Relaxed structures from a DFT study of the reaction CH3* → CH3(g) (desorption of a radical) at a surface Si atom on otherwise H-covered 4H-SiC(0001)

They can include metastable forms and reference structures, such as a clean host or a free molecule. Learned potentials proposed many of the starting structures, and made any amorphous part.

A slab (C49H26Si48), relaxed in r2SCAN+rVV10 with the first 36 atoms held:
123
Lattice="10.6518 0 0 -5.3259 9.2247 0 0 0 25" pbc="T T F"
H 1.775 0 6
H 7.101 0 6
H -0.888 1.538 6
H 4.438 1.538 6
H 1.775 3.075 6
H 7.101 3.075 6
H -0.888 4.612 6
H 4.438 4.612 6
H -3.551 6.15 6
H 1.775 6.15 6
H -0.888 7.687 6
H 4.438 7.687 6
C 1.775 0 7.08
C 7.101 0 7.08
C -0.888 1.538 7.08
C 4.438 1.538 7.08
C 1.775 3.075 7.08
C 7.101 3.075 7.08
C -0.888 4.612 7.08
C 4.438 4.612 7.08
C -3.551 6.15 7.08
C 1.775 6.15 7.08
C -0.888 7.687 7.08
C 4.438 7.687 7.08
Si 3.551 0 7.707
Si 8.877 0 7.707
Si 0.888 1.538 7.707
Si 6.213 1.538 7.707
Si -1.775 3.075 7.707
Si 3.551 3.075 7.707
Si 0.888 4.612 7.707
Si 6.213 4.612 7.707
Si -1.775 6.15 7.707
Si 3.551 6.15 7.707
Si -4.438 7.687 7.707
Si 0.888 7.687 7.707
C 3.55 0.001 9.589
C 8.877 0 9.588
C 0.888 1.538 9.589
C 6.213 1.538 9.588
C -1.775 3.075 9.589
C 3.55 3.075 9.589
C 0.888 4.612 9.589
C 6.213 4.612 9.588
C -1.775 6.15 9.588
C 3.55 6.149 9.588
C -4.438 7.687 9.588
C 0.887 7.687 9.588
Si 0.001 0.001 10.223
Si 5.325 0 10.221
Si 2.662 1.538 10.225
Si 7.989 1.538 10.221
Si 0.001 3.075 10.225
Si 5.325 3.075 10.223
Si -2.663 4.612 10.22
Si 2.662 4.611 10.225
Si 0.001 6.149 10.223
Si 5.326 6.15 10.22
Si -2.663 7.687 10.221
Si 2.663 7.687 10.221
C 0.001 0.002 12.113
C 5.325 0 12.11
C 2.662 1.538 12.116
C 7.99 1.538 12.11
C 0.001 3.075 12.116
C 5.324 3.075 12.113
C -2.662 4.612 12.11
C 2.662 4.611 12.116
C 0.001 6.148 12.113
C 5.325 6.149 12.109
C -2.663 7.688 12.109
C 2.663 7.687 12.11
Si 3.55 0 12.738
Si 8.876 0 12.735
Si 0.888 1.539 12.749
Si 6.214 1.538 12.735
Si -1.775 3.075 12.738
Si 3.549 3.075 12.749
Si 0.888 4.611 12.749
Si 6.214 4.612 12.735
Si 3.55 6.149 12.738
Si -1.775 6.151 12.735
Si 0.887 7.688 12.736
Si 6.213 7.687 12.735
C 3.551 0 14.624
C 0.889 1.539 14.638
C 6.216 1.537 14.618
C -1.775 3.075 14.624
C 3.549 3.075 14.638
C 0.889 4.611 14.638
C 6.217 4.612 14.618
C 3.551 6.15 14.624
C -1.777 6.152 14.617
C 0.886 7.69 14.618
C 6.212 7.685 14.617
C 3.549 9.223 14.618
Si 7.101 0 15.237
Si 4.444 1.536 15.24
Si 9.76 1.533 15.24
Si 7.101 3.075 15.238
Si -0.893 4.617 15.239
Si 4.445 4.615 15.239
Si -3.551 6.15 15.236
Si 1.774 6.156 15.24
Si -0.888 7.687 15.238
Si 4.439 7.688 15.237
Si -3.552 9.218 15.239
Si 1.776 3.075 15.291
H 7.102 0 16.728
H 4.474 1.517 16.73
H 9.728 1.517 16.73
H 7.097 3.075 16.729
H -0.927 4.634 16.729
H 4.477 4.636 16.729
H -3.551 6.15 16.727
H 1.776 6.191 16.73
H -0.885 7.683 16.729
H 4.441 7.691 16.729
H -3.55 9.179 16.729
C 1.775 3.075 17.161
H 2.242 2.171 17.556
H 0.76 3.122 17.557
H 2.324 3.93 17.557
